Relaxed structures from a DFT study of Ru(cod)(CO) adsorbed on Ru(0001)

They can include metastable forms and reference structures, such as a clean host or a free molecule. Learned potentials proposed many of the starting structures, and made any amorphous part.

A slab (C9H12ORu101), relaxed in rev-vdW-DF2 with the first 50 atoms held:
123
Lattice="13.5531 0 0 -6.7765 11.7373 0 0 0 25" pbc="T T F"
Ru 0 1.565 6
Ru 2.711 1.565 6
Ru 5.421 1.565 6
Ru 8.132 1.565 6
Ru 10.842 1.565 6
Ru -1.355 3.912 6
Ru 1.355 3.912 6
Ru 4.066 3.912 6
Ru 6.777 3.912 6
Ru 9.487 3.912 6
Ru -2.711 6.26 6
Ru 0 6.26 6
Ru 2.711 6.26 6
Ru 5.421 6.26 6
Ru 8.132 6.26 6
Ru -4.066 8.607 6
Ru -1.355 8.607 6
Ru 1.355 8.607 6
Ru 4.066 8.607 6
Ru 6.776 8.607 6
Ru -5.421 10.955 6
Ru -2.711 10.955 6
Ru 0 10.955 6
Ru 2.711 10.955 6
Ru 5.421 10.955 6
Ru 1.355 0.782 8.138
Ru 4.066 0.782 8.138
Ru 6.777 0.782 8.138
Ru 9.487 0.782 8.138
Ru 12.198 0.782 8.138
Ru 0 3.13 8.138
Ru 2.711 3.13 8.138
Ru 5.421 3.13 8.138
Ru 8.132 3.13 8.138
Ru 10.843 3.13 8.138
Ru -1.355 5.477 8.138
Ru 1.355 5.477 8.138
Ru 4.066 5.477 8.138
Ru 6.777 5.477 8.138
Ru 9.487 5.477 8.138
Ru -2.711 7.825 8.138
Ru 0 7.825 8.138
Ru 2.711 7.825 8.138
Ru 5.421 7.825 8.138
Ru 8.132 7.825 8.138
Ru -4.066 10.172 8.138
Ru -1.355 10.172 8.138
Ru 1.355 10.172 8.138
Ru 4.066 10.172 8.138
Ru 6.777 10.172 8.138
Ru 0.001 1.569 10.283
Ru 2.708 1.568 10.284
Ru 5.423 1.565 10.281
Ru 8.131 1.566 10.276
Ru 10.838 1.567 10.28
Ru -1.355 3.916 10.28
Ru 1.354 3.918 10.271
Ru 4.064 3.916 10.28
Ru 6.773 3.909 10.276
Ru 9.488 3.91 10.275
Ru 8.131 6.24 10.255
Ru -2.71 6.257 10.276
Ru -0.001 6.26 10.277
Ru 2.71 6.26 10.277
Ru 5.419 6.26 10.276
Ru -4.073 8.611 10.256
Ru -1.357 8.609 10.278
Ru 1.354 8.607 10.279
Ru 4.068 8.608 10.275
Ru 6.778 8.608 10.254
Ru -5.421 10.956 10.264
Ru -2.712 10.956 10.263
Ru 0 10.953 10.277
Ru 2.706 10.953 10.276
Ru 5.416 10.959 10.264
Ru 4.095 0.796 12.332
Ru 6.776 0.779 12.342
Ru 9.488 0.78 12.342
Ru 12.164 0.799 12.33
Ru 5.42 3.132 12.342
Ru 8.132 3.129 12.341
Ru 10.841 3.133 12.343
Ru -0.008 3.152 12.337
Ru 2.718 3.154 12.337
Ru -1.356 5.476 12.345
Ru 1.357 5.483 12.345
Ru 4.068 5.477 12.344
Ru 6.776 5.476 12.34
Ru 9.486 5.476 12.339
Ru -2.712 7.83 12.346
Ru 0 7.825 12.343
Ru 2.716 7.827 12.34
Ru 8.141 7.799 12.329
Ru -1.359 10.169 12.342
Ru 1.353 10.175 12.345
Ru 4.062 10.171 12.34
Ru 1.358 0.818 12.378
Ru 5.437 7.837 12.351
Ru -4.049 10.137 12.405
Ru 6.743 10.162 12.396
C -5.47 10.737 13.946
O 1.368 0.154 14.453
Ru 8.062 8.843 14.535
H -3.043 7.892 15.291
H 6.256 7.21 15.546
H 5.598 9.547 15.548
H -3.369 10.21 15.621
C -3.902 8.167 15.92
C 6.532 9.268 16.045
C 6.884 7.904 16.123
C -4.099 9.551 16.099
H 9.214 6.115 16.238
H 6.913 11.3 16.543
C 9.146 7.056 16.807
C 7.116 10.31 16.973
C 7.69 7.277 17.244
C -4.908 10.18 17.228
H -4.51 11.19 17.404
H 7.238 6.311 17.516
H -3.739 6.935 17.683
H 6.58 10.277 17.941
H 7.638 7.905 18.145
H -4.723 9.608 18.151

A slab (C9H12ORu101), relaxed in rev-vdW-DF2 with the first 50 atoms held:
123
Lattice="13.5531 0 0 -6.7765 11.7373 0 0 0 25" pbc="T T F"
Ru 0 1.565 6
Ru 2.711 1.565 6
Ru 5.421 1.565 6
Ru 8.132 1.565 6
Ru 10.842 1.565 6
Ru -1.355 3.912 6
Ru 1.355 3.912 6
Ru 4.066 3.912 6
Ru 6.777 3.912 6
Ru 9.487 3.912 6
Ru -2.711 6.26 6
Ru 0 6.26 6
Ru 2.711 6.26 6
Ru 5.421 6.26 6
Ru 8.132 6.26 6
Ru -4.066 8.607 6
Ru -1.355 8.607 6
Ru 1.355 8.607 6
Ru 4.066 8.607 6
Ru 6.776 8.607 6
Ru -5.421 10.955 6
Ru -2.711 10.955 6
Ru 0 10.955 6
Ru 2.711 10.955 6
Ru 5.421 10.955 6
Ru 1.355 0.782 8.138
Ru 4.066 0.782 8.138
Ru 6.777 0.782 8.138
Ru 9.487 0.782 8.138
Ru 12.198 0.782 8.138
Ru 0 3.13 8.138
Ru 2.711 3.13 8.138
Ru 5.421 3.13 8.138
Ru 8.132 3.13 8.138
Ru 10.843 3.13 8.138
Ru -1.355 5.477 8.138
Ru 1.355 5.477 8.138
Ru 4.066 5.477 8.138
Ru 6.777 5.477 8.138
Ru 9.487 5.477 8.138
Ru -2.711 7.825 8.138
Ru 0 7.825 8.138
Ru 2.711 7.825 8.138
Ru 5.421 7.825 8.138
Ru 8.132 7.825 8.138
Ru -4.066 10.172 8.138
Ru -1.355 10.172 8.138
Ru 1.355 10.172 8.138
Ru 4.066 10.172 8.138
Ru 6.777 10.172 8.138
Ru 0.002 1.566 10.277
Ru 2.707 1.563 10.279
Ru 5.418 1.562 10.283
Ru 8.131 1.566 10.265
Ru 10.835 1.569 10.255
Ru -1.339 3.923 10.255
Ru 1.357 3.913 10.276
Ru 4.063 3.915 10.28
Ru 6.771 3.914 10.265
Ru 9.488 3.911 10.255
Ru -2.711 6.262 10.276
Ru 0.002 6.264 10.276
Ru 2.709 6.26 10.276
Ru 5.421 6.264 10.277
Ru 8.132 6.258 10.276
Ru -4.067 8.608 10.277
Ru -1.359 8.608 10.28
Ru 1.356 8.606 10.281
Ru 4.068 8.607 10.277
Ru 6.776 8.608 10.279
Ru -5.422 10.955 10.277
Ru -2.716 10.953 10.271
Ru -0.004 10.955 10.284
Ru 2.709 10.954 10.261
Ru 5.419 10.956 10.278
Ru 1.356 0.784 12.345
Ru 4.043 0.778 12.337
Ru 12.191 0.783 12.347
Ru 0 3.131 12.34
Ru 2.708 3.13 12.343
Ru 10.868 3.134 12.332
Ru 5.39 3.151 12.331
Ru -1.354 5.479 12.34
Ru 1.356 5.478 12.341
Ru 4.068 5.478 12.342
Ru 6.777 5.481 12.341
Ru -2.709 7.824 12.344
Ru -0.003 7.824 12.342
Ru 2.713 7.827 12.342
Ru 5.418 7.826 12.345
Ru 8.133 7.82 12.34
Ru 1.359 10.141 12.332
Ru -4.07 10.168 12.345
Ru -1.372 10.155 12.337
Ru 4.067 10.176 12.341
Ru 6.776 10.173 12.343
Ru 6.747 0.763 12.376
Ru 9.523 0.783 12.4
Ru 8.128 3.165 12.402
Ru 9.484 5.459 12.351
C 8.292 1.72 13.949
O 7.318 1.093 14.452
Ru 9.95 2.633 14.542
H 11.945 0.898 15.249
H 9.751 0.09 15.568
H 8.174 4.447 15.615
H 10.549 4.964 15.612
C 11.303 1.515 15.894
C 9.99 1.032 16.07
C 8.863 3.741 16.09
H -0.645 2.859 16.237
C 10.233 4.071 16.169
H 7.251 2.438 16.569
C 12.05 2.46 16.802
C 8.225 2.713 16.998
C 9.059 1.418 17.213
C 11.17 3.626 17.276
H 8.356 0.588 17.369
H -1.745 4.473 17.569
H -1.076 1.904 17.66
H 8.01 3.178 17.98
H 9.654 1.499 18.137
H 10.595 3.349 18.171

A slab (C9H12ORu101), relaxed in rev-vdW-DF2 with the first 50 atoms held:
123
Lattice="13.5531 0 0 -6.7765 11.7373 0 0 0 25" pbc="T T F"
Ru 0 1.565 6
Ru 2.711 1.565 6
Ru 5.421 1.565 6
Ru 8.132 1.565 6
Ru 10.842 1.565 6
Ru -1.355 3.912 6
Ru 1.355 3.912 6
Ru 4.066 3.912 6
Ru 6.777 3.912 6
Ru 9.487 3.912 6
Ru -2.711 6.26 6
Ru 0 6.26 6
Ru 2.711 6.26 6
Ru 5.421 6.26 6
Ru 8.132 6.26 6
Ru -4.066 8.607 6
Ru -1.355 8.607 6
Ru 1.355 8.607 6
Ru 4.066 8.607 6
Ru 6.776 8.607 6
Ru -5.421 10.955 6
Ru -2.711 10.955 6
Ru 0 10.955 6
Ru 2.711 10.955 6
Ru 5.421 10.955 6
Ru 1.355 0.782 8.138
Ru 4.066 0.782 8.138
Ru 6.777 0.782 8.138
Ru 9.487 0.782 8.138
Ru 12.198 0.782 8.138
Ru 0 3.13 8.138
Ru 2.711 3.13 8.138
Ru 5.421 3.13 8.138
Ru 8.132 3.13 8.138
Ru 10.843 3.13 8.138
Ru -1.355 5.477 8.138
Ru 1.355 5.477 8.138
Ru 4.066 5.477 8.138
Ru 6.777 5.477 8.138
Ru 9.487 5.477 8.138
Ru -2.711 7.825 8.138
Ru 0 7.825 8.138
Ru 2.711 7.825 8.138
Ru 5.421 7.825 8.138
Ru 8.132 7.825 8.138
Ru -4.066 10.172 8.138
Ru -1.355 10.172 8.138
Ru 1.355 10.172 8.138
Ru 4.066 10.172 8.138
Ru 6.777 10.172 8.138
Ru -0.001 1.57 10.283
Ru 2.709 1.567 10.268
Ru 5.419 1.568 10.287
Ru 8.129 1.565 10.276
Ru 10.841 1.567 10.276
Ru -1.354 3.911 10.273
Ru 1.354 3.916 10.276
Ru 4.066 3.916 10.277
Ru 6.774 3.912 10.274
Ru 9.487 3.913 10.281
Ru -2.715 6.255 10.264
Ru 0 6.26 10.27
Ru 2.71 6.263 10.276
Ru 5.418 6.261 10.269
Ru 8.135 6.255 10.27
Ru -4.068 8.594 10.273
Ru -1.362 8.613 10.268
Ru 1.357 8.609 10.273
Ru 4.062 8.609 10.273
Ru 6.776 8.613 10.266
Ru -5.42 10.958 10.27
Ru -2.714 10.957 10.273
Ru 0.001 10.957 10.284
Ru 2.709 10.958 10.277
Ru 5.416 10.958 10.282
Ru 1.33 0.81 12.336
Ru 4.086 0.813 12.34
Ru 6.778 0.787 12.343
Ru 9.486 0.786 12.344
Ru 12.195 0.789 12.341
Ru 0.002 3.134 12.346
Ru 2.71 3.136 12.34
Ru 5.419 3.138 12.345
Ru 8.13 3.14 12.341
Ru 10.845 3.137 12.341
Ru -1.351 5.481 12.335
Ru 1.354 5.481 12.341
Ru 4.066 5.481 12.341
Ru 6.776 5.479 12.336
Ru 9.485 5.465 12.349
Ru 0 7.825 12.335
Ru 2.71 7.828 12.343
Ru 5.422 7.827 12.335
Ru -1.333 10.174 12.344
Ru 1.357 10.169 12.342
Ru 4.064 10.171 12.342
Ru 6.75 10.181 12.34
Ru -2.617 7.778 12.381
Ru 8.044 7.795 12.371
Ru -4.072 10.24 12.404
Ru -4.066 8.521 14.385
C -3.958 10.509 14.443
H 7.181 7.085 14.918
H -1.786 7.081 15.066
H 10.157 5.307 15.194
O -3.845 11.412 15.212
C -2.705 7.265 15.635
C 7.971 7.391 15.615
H 7.139 9.349 15.584
C -3.455 6.018 16.038
C 7.93 8.732 16.028
H -2.05 9.249 16.055
H 8.054 5.33 16.168
C -2.829 8.511 16.275
C 8.614 6.252 16.389
H -2.933 5.525 16.883
H -4.978 10.379 17.199
C -5.02 9.285 17.291
H 8.494 6.435 17.468
C -3.606 8.744 17.558
H -3.648 7.808 18.135
H 7.862 9.068 18.146
H -3.055 9.465 18.178

A slab (C9H12ORu101), relaxed in rev-vdW-DF2 with the first 50 atoms held:
123
Lattice="13.5531 0 0 -6.7765 11.7373 0 0 0 25" pbc="T T F"
Ru 0 1.565 6
Ru 2.711 1.565 6
Ru 5.421 1.565 6
Ru 8.132 1.565 6
Ru 10.842 1.565 6
Ru -1.355 3.912 6
Ru 1.355 3.912 6
Ru 4.066 3.912 6
Ru 6.777 3.912 6
Ru 9.487 3.912 6
Ru -2.711 6.26 6
Ru 0 6.26 6
Ru 2.711 6.26 6
Ru 5.421 6.26 6
Ru 8.132 6.26 6
Ru -4.066 8.607 6
Ru -1.355 8.607 6
Ru 1.355 8.607 6
Ru 4.066 8.607 6
Ru 6.776 8.607 6
Ru -5.421 10.955 6
Ru -2.711 10.955 6
Ru 0 10.955 6
Ru 2.711 10.955 6
Ru 5.421 10.955 6
Ru 1.355 0.782 8.138
Ru 4.066 0.782 8.138
Ru 6.777 0.782 8.138
Ru 9.487 0.782 8.138
Ru 12.198 0.782 8.138
Ru 0 3.13 8.138
Ru 2.711 3.13 8.138
Ru 5.421 3.13 8.138
Ru 8.132 3.13 8.138
Ru 10.843 3.13 8.138
Ru -1.355 5.477 8.138
Ru 1.355 5.477 8.138
Ru 4.066 5.477 8.138
Ru 6.777 5.477 8.138
Ru 9.487 5.477 8.138
Ru -2.711 7.825 8.138
Ru 0 7.825 8.138
Ru 2.711 7.825 8.138
Ru 5.421 7.825 8.138
Ru 8.132 7.825 8.138
Ru -4.066 10.172 8.138
Ru -1.355 10.172 8.138
Ru 1.355 10.172 8.138
Ru 4.066 10.172 8.138
Ru 6.777 10.172 8.138
Ru 2.71 6.238 10.247
Ru -0.002 1.565 10.278
Ru 2.708 1.562 10.283
Ru 5.421 1.564 10.273
Ru 8.135 1.566 10.279
Ru 10.843 1.568 10.274
Ru -1.353 3.913 10.274
Ru 1.351 3.922 10.275
Ru 4.071 3.906 10.264
Ru 6.78 3.908 10.268
Ru 9.487 3.916 10.277
Ru -2.71 6.261 10.276
Ru 0.01 6.262 10.275
Ru 5.41 6.253 10.28
Ru 8.136 6.26 10.275
Ru -4.066 8.607 10.276
Ru -1.365 8.609 10.276
Ru 1.336 8.62 10.255
Ru 4.067 8.611 10.264
Ru 6.771 8.61 10.283
Ru -5.423 10.952 10.282
Ru -2.712 10.957 10.276
Ru -0.002 10.96 10.279
Ru 2.715 10.957 10.279
Ru 5.417 10.96 10.291
Ru 1.351 0.783 12.342
Ru 4.074 0.781 12.34
Ru 6.774 0.786 12.344
Ru 9.485 0.798 12.34
Ru 12.204 0.805 12.342
Ru -0.007 3.134 12.341
Ru 2.709 3.113 12.343
Ru 5.435 3.132 12.332
Ru 8.136 3.125 12.343
Ru 10.846 3.135 12.343
Ru -1.334 5.477 12.339
Ru 6.799 5.47 12.338
Ru 9.491 5.479 12.345
Ru -2.709 7.824 12.343
Ru -0.026 7.836 12.342
Ru 8.126 7.822 12.339
Ru -4.067 10.166 12.344
Ru -1.354 10.175 12.342
Ru 1.319 10.196 12.325
Ru 6.801 10.186 12.34
Ru 4.126 5.429 12.376
Ru 1.346 5.489 12.389
Ru 5.447 7.787 12.351
Ru 2.662 7.856 12.352
Ru 4.083 10.189 12.389
C 3.489 8.323 14.095
H 2.819 3.515 14.474
Ru 3.031 6.388 14.473
O 3.944 9.368 14.561
H 0.958 4.733 15.142
H 6.005 4.781 15.155
C 3.02 4.245 15.291
H 5.534 7.1 15.425
H 4.678 2.967 15.686
C 1.878 4.95 15.701
C 4.809 6.39 15.84
C 5.348 4.996 16.016
C 4.261 3.906 16.087
C 3.715 6.93 16.542
H 3.653 8.021 16.585
H 5.998 4.955 16.913
H 0.879 6.343 16.955
H 3.98 3.694 17.131
C 1.66 5.571 17.057
C 2.938 6.205 17.623
H 1.25 4.811 17.751
H 3.569 5.443 18.104
H 2.668 6.923 18.412
